Relaxed structures from a DFT study of O2 adsorbed on bare α-Al2O3(0001)

They can include metastable forms and reference structures, such as a clean host or a free molecule. Learned potentials proposed many of the starting structures, and made any amorphous part.

A slab (Al56O86, net moment 2 μB), relaxed in r2SCAN+rVV10 with the first 35 atoms held:
142
Lattice="12.5758 0 0 -6.2879 10.891 0 0 0 24" pbc="T T F"
Al 0.001 0 5
Al 8.085 1.556 5
Al 3.594 3.112 5
Al -0.897 4.668 5
Al 7.187 6.224 5
Al 2.696 7.78 5
Al -1.796 9.335 5
O 11.002 0.59 5.137
O 1.299 1.069 5.137
O 3.871 1.453 5.137
O 6.511 2.146 5.137
O 9.383 2.625 5.137
O -0.621 3.009 5.137
O 2.019 3.702 5.137
O 4.892 4.181 5.137
O 7.464 4.565 5.137
O -2.472 5.258 5.137
O 0.401 5.737 5.137
O 2.972 6.121 5.137
O 5.612 6.814 5.137
O -4.091 7.293 5.137
O -1.519 7.677 5.137
O 1.121 8.369 5.137
O 3.994 8.848 5.137
O 6.565 9.233 5.137
O -3.37 9.925 5.137
O -0.498 10.404 5.137
O 2.074 10.789 5.137
Al 5.391 1.038 6.002
Al 0.899 2.594 6.002
Al 8.984 4.149 6.002
Al 4.492 5.705 6.002
Al 0.001 7.261 6.002
Al -4.49 8.817 6.002
Al 3.594 10.373 6.002
Al 2.696 0.519 6.284
Al 10.78 2.075 6.284
Al 6.289 3.632 6.284
Al 1.798 5.187 6.284
Al -2.694 6.742 6.284
Al 5.39 8.298 6.284
Al 0.899 9.854 6.283
O 4.277 0.061 7.282
O 6.793 0.56 7.282
O 9.594 0.934 7.282
O -0.214 1.618 7.282
O 2.301 2.117 7.282
O 5.104 2.487 7.279
O 7.871 3.174 7.282
O 10.385 3.673 7.282
O 0.611 4.046 7.282
O 3.378 4.73 7.28
O 5.894 5.228 7.28
O 8.695 5.603 7.282
O -1.114 6.285 7.282
O 1.4 6.785 7.279
O 4.205 7.158 7.28
O 6.974 7.844 7.279
O -3.088 8.341 7.282
O -0.288 8.713 7.282
O 2.48 9.397 7.281
O 4.996 9.897 7.282
O -4.778 10.27 7.283
Al 0.002 0.001 8.177
Al 8.085 1.556 8.177
Al 3.598 3.114 8.175
Al -0.897 4.668 8.177
Al 7.184 6.226 8.174
Al 2.695 7.776 8.174
Al -1.795 9.335 8.177
Al 5.39 1.037 8.582
Al 0.901 2.595 8.583
Al 8.983 4.15 8.581
Al 4.492 5.705 8.596
Al 0.001 7.261 8.582
Al -4.49 8.817 8.581
Al 3.594 10.371 8.581
O 8.375 0.103 9.48
O 11.174 0.475 9.481
O 1.114 0.977 9.479
O 3.884 1.658 9.48
O 6.683 2.032 9.48
O 9.198 2.534 9.48
O -0.608 3.216 9.479
O 2.193 3.59 9.48
O 4.707 4.078 9.467
O 7.476 4.772 9.477
O -2.3 5.144 9.48
O 0.216 5.645 9.481
O 2.974 6.332 9.467
O 5.796 6.706 9.466
O 8.301 7.204 9.483
O -1.507 7.883 9.48
O 1.291 8.256 9.479
O 3.81 8.756 9.478
O 6.58 9.437 9.483
O -3.198 9.812 9.48
O -0.682 10.311 9.479
Al 2.697 0.522 10.477
Al 10.781 2.075 10.477
Al 6.281 3.636 10.472
Al 1.807 5.189 10.476
Al -2.695 6.742 10.478
Al 5.388 8.289 10.472
Al 0.9 9.852 10.477
Al 8.083 1.558 10.759
Al 3.598 3.122 10.756
Al -0.894 4.669 10.759
Al 7.178 6.222 10.752
Al 2.7 7.772 10.752
Al -1.795 9.335 10.759
Al -6.287 10.889 10.76
O 6.966 0.447 11.623
O 9.605 1.142 11.622
O -0.398 1.524 11.623
O 2.478 2.008 11.622
O 5.114 2.7 11.627
O 7.682 3.083 11.622
O -2.016 3.56 11.623
O 0.626 4.254 11.623
O 3.203 4.644 11.621
O 6.054 5.119 11.609
O 8.7 5.809 11.622
O -1.298 6.192 11.624
O 1.58 6.671 11.628
O 4.218 7.35 11.608
O 6.783 7.742 11.634
O -2.915 8.226 11.624
O -0.275 8.92 11.624
O 2.298 9.298 11.621
O 5.169 9.778 11.623
O -4.767 10.476 11.623
O -2.196 10.859 11.624
Al 5.39 1.039 11.747
Al 0.901 2.594 11.749
Al 8.984 4.15 11.741
Al 0.002 7.26 11.747
Al -4.492 8.815 11.736
Al 3.593 10.372 11.739
Al 4.491 5.704 11.911
O 4.654 5.85 14.05
O 5.492 6.544 14.574

A slab (Al56O86, net moment 2 μB), relaxed in r2SCAN+rVV10 with the first 35 atoms held:
142
Lattice="12.5758 0 0 -6.2879 10.891 0 0 0 24" pbc="T T F"
Al 0.001 0 5
Al 8.085 1.556 5
Al 3.594 3.112 5
Al -0.897 4.668 5
Al 7.187 6.224 5
Al 2.696 7.78 5
Al -1.796 9.335 5
O 11.002 0.59 5.137
O 1.299 1.069 5.137
O 3.871 1.453 5.137
O 6.511 2.146 5.137
O 9.383 2.625 5.137
O -0.621 3.009 5.137
O 2.019 3.702 5.137
O 4.892 4.181 5.137
O 7.464 4.565 5.137
O -2.472 5.258 5.137
O 0.401 5.737 5.137
O 2.972 6.121 5.137
O 5.612 6.814 5.137
O -4.091 7.293 5.137
O -1.519 7.677 5.137
O 1.121 8.369 5.137
O 3.994 8.848 5.137
O 6.565 9.233 5.137
O -3.37 9.925 5.137
O -0.498 10.404 5.137
O 2.074 10.789 5.137
Al 5.391 1.038 6.002
Al 0.899 2.594 6.002
Al 8.984 4.149 6.002
Al 4.492 5.705 6.002
Al 0.001 7.261 6.002
Al -4.49 8.817 6.002
Al 3.594 10.373 6.002
Al 2.697 0.519 6.284
Al 10.78 2.075 6.284
Al 6.289 3.63 6.284
Al 1.797 5.186 6.284
Al -2.694 6.743 6.284
Al 5.391 8.298 6.284
Al 0.898 9.855 6.284
O 4.276 0.062 7.28
O 6.793 0.56 7.28
O 9.594 0.935 7.282
O -0.215 1.618 7.282
O 2.298 2.118 7.279
O 5.103 2.491 7.28
O 7.873 3.176 7.279
O 10.386 3.673 7.282
O 0.61 4.046 7.281
O 3.379 4.729 7.282
O 5.895 5.229 7.282
O 8.696 5.602 7.283
O -1.113 6.285 7.282
O 1.403 6.784 7.282
O 4.204 7.157 7.282
O 6.972 7.842 7.282
O -3.088 8.341 7.282
O -0.286 8.71 7.279
O 2.481 9.397 7.282
O 4.995 9.897 7.282
O -4.779 10.269 7.282
Al 0.001 0.001 8.177
Al 8.082 1.558 8.174
Al 3.593 3.108 8.174
Al -0.897 4.668 8.178
Al 7.188 6.225 8.177
Al 2.695 7.78 8.177
Al -1.792 9.337 8.175
Al 5.39 1.038 8.596
Al 0.899 2.593 8.582
Al 8.984 4.15 8.581
Al 4.492 5.704 8.581
Al 0.001 7.261 8.582
Al -4.488 8.818 8.583
Al 3.593 10.374 8.581
O 8.374 0.104 9.478
O 11.174 0.476 9.481
O 1.114 0.977 9.481
O 3.873 1.665 9.466
O 6.694 2.039 9.466
O 9.2 2.537 9.483
O -0.609 3.216 9.48
O 2.19 3.589 9.479
O 4.708 4.088 9.477
O 7.478 4.769 9.483
O -2.3 5.144 9.481
O 0.216 5.644 9.48
O 2.986 6.327 9.48
O 5.785 6.698 9.481
O 8.3 7.2 9.48
O -1.506 7.881 9.48
O 1.293 8.255 9.48
O 3.809 8.757 9.48
O 6.579 9.439 9.479
O -3.197 9.813 9.48
O -0.683 10.301 9.467
Al 2.705 0.522 10.477
Al 10.779 2.075 10.478
Al 6.286 3.621 10.472
Al 1.799 5.184 10.477
Al -2.692 6.745 10.477
Al 5.391 8.299 10.477
Al 0.892 9.86 10.473
Al 0.005 0.001 10.759
Al 8.076 1.555 10.753
Al 3.598 3.105 10.752
Al -0.897 4.668 10.759
Al 7.187 6.222 10.76
Al 2.694 7.782 10.759
Al -1.792 9.345 10.757
O 6.952 0.451 11.609
O 9.599 1.142 11.623
O -0.4 1.524 11.624
O 2.478 2.003 11.627
O 5.117 2.683 11.608
O 7.681 3.075 11.634
O -2.017 3.559 11.624
O 0.623 4.252 11.624
O 3.196 4.63 11.621
O 6.067 5.11 11.624
O 8.707 5.809 11.623
O -1.297 6.192 11.624
O 1.576 6.671 11.623
O 4.215 7.365 11.622
O 6.788 7.747 11.623
O -2.912 8.231 11.622
O -0.276 8.923 11.627
O 2.292 9.307 11.622
O 5.171 9.784 11.622
O -4.763 10.477 11.624
O -2.186 10.867 11.622
Al 0.901 2.593 11.748
Al 8.982 4.148 11.735
Al 4.492 5.705 11.74
Al 0.001 7.262 11.747
Al -4.489 8.817 11.749
Al 3.594 10.373 11.741
Al 5.39 1.037 11.911
O 5.566 1.192 14.046
O 6.412 1.891 14.552

A slab (Al56O86, net moment 2 μB), relaxed in r2SCAN+rVV10 with the first 35 atoms held:
142
Lattice="12.5758 0 0 -6.2879 10.891 0 0 0 24" pbc="T T F"
Al 0 0 5
Al 8.09 1.56 5
Al 3.59 3.11 5
Al -0.9 4.67 5
Al 7.19 6.22 5
Al 2.7 7.78 5
Al -1.8 9.34 5
O 11 0.59 5.14
O 1.3 1.07 5.14
O 3.87 1.45 5.14
O 6.51 2.15 5.14
O 9.38 2.62 5.14
O -0.62 3.01 5.14
O 2.02 3.7 5.14
O 4.89 4.18 5.14
O 7.46 4.57 5.14
O -2.47 5.26 5.14
O 0.4 5.74 5.14
O 2.97 6.12 5.14
O 5.61 6.81 5.14
O -4.09 7.29 5.14
O -1.52 7.68 5.14
O 1.12 8.37 5.14
O 3.99 8.85 5.14
O 6.56 9.23 5.14
O -3.37 9.93 5.14
O -0.5 10.4 5.14
O 2.07 10.79 5.14
Al 5.39 1.04 6
Al 0.9 2.59 6
Al 8.98 4.15 6
Al 4.49 5.7 6
Al 0 7.26 6
Al -4.49 8.82 6
Al 3.59 10.37 6
Al 2.695 0.519 6.291
Al 10.78 2.074 6.288
Al 6.286 3.631 6.289
Al 1.795 5.186 6.288
Al -2.694 6.745 6.288
Al 5.39 8.296 6.288
Al 0.896 9.853 6.287
O 4.278 0.065 7.281
O 6.79 0.562 7.283
O 9.592 0.934 7.283
O -0.215 1.616 7.283
O 2.3 2.117 7.284
O 5.101 2.491 7.284
O 7.869 3.174 7.282
O 10.384 3.672 7.282
O 0.61 4.045 7.283
O 3.377 4.729 7.284
O 5.893 5.227 7.285
O 8.695 5.598 7.28
O -1.114 6.284 7.284
O 1.401 6.783 7.285
O 4.202 7.156 7.283
O 6.971 7.841 7.281
O -3.09 8.341 7.281
O -0.288 8.713 7.285
O 2.478 9.397 7.284
O 4.991 9.896 7.28
O -4.78 10.27 7.28
Al 8.083 1.556 8.178
Al 3.593 3.112 8.18
Al -0.898 4.667 8.178
Al 7.189 6.226 8.175
Al 2.694 7.78 8.179
Al -1.799 9.338 8.175
Al 6.286 10.887 8.177
Al 5.389 1.037 8.583
Al 0.898 2.591 8.583
Al 8.982 4.148 8.581
Al 4.492 5.706 8.582
Al -0.001 7.262 8.581
Al -4.492 8.817 8.597
Al 3.592 10.373 8.582
O 8.372 0.104 9.48
O 11.171 0.476 9.481
O 1.114 0.975 9.481
O 3.882 1.659 9.482
O 6.682 2.033 9.48
O 9.197 2.533 9.481
O -0.61 3.215 9.48
O 2.19 3.587 9.481
O 4.706 4.09 9.482
O 7.477 4.769 9.484
O -2.304 5.143 9.483
O 0.213 5.645 9.482
O 2.985 6.327 9.482
O 5.784 6.7 9.479
O 8.3 7.187 9.466
O -1.509 7.882 9.479
O 1.291 8.255 9.482
O 3.807 8.757 9.481
O 6.567 9.445 9.468
O -3.19 9.818 9.467
O -0.682 10.313 9.481
Al 2.692 0.509 10.478
Al 10.78 2.072 10.477
Al 6.288 3.632 10.479
Al 1.796 5.186 10.478
Al -2.702 6.749 10.473
Al 5.397 8.302 10.474
Al 0.895 9.854 10.478
Al 8.084 1.556 10.76
Al 3.591 3.108 10.761
Al -0.9 4.669 10.76
Al 7.189 6.232 10.754
Al 2.697 7.78 10.76
Al -1.806 9.336 10.754
Al -6.282 10.883 10.758
O 6.964 0.447 11.625
O 9.604 1.141 11.624
O -0.399 1.519 11.623
O 2.472 1.999 11.625
O 5.113 2.697 11.625
O 7.683 3.08 11.624
O -2.018 3.559 11.624
O 0.62 4.252 11.624
O 3.192 4.634 11.624
O 6.07 5.12 11.623
O 8.703 5.814 11.635
O -1.303 6.194 11.624
O 1.576 6.671 11.623
O 4.219 7.366 11.623
O 6.796 7.757 11.61
O -2.93 8.231 11.61
O -0.283 8.921 11.622
O 2.294 9.303 11.624
O 5.171 9.782 11.628
O -4.766 10.464 11.623
O -2.199 10.857 11.629
Al 5.388 1.036 11.748
Al 0.897 2.592 11.75
Al 8.982 4.151 11.737
Al 4.491 5.705 11.741
Al -0.001 7.262 11.74
Al 3.594 10.372 11.747
Al -4.492 8.818 11.912
O -4.449 8.609 14.051
O -4.272 7.537 14.579
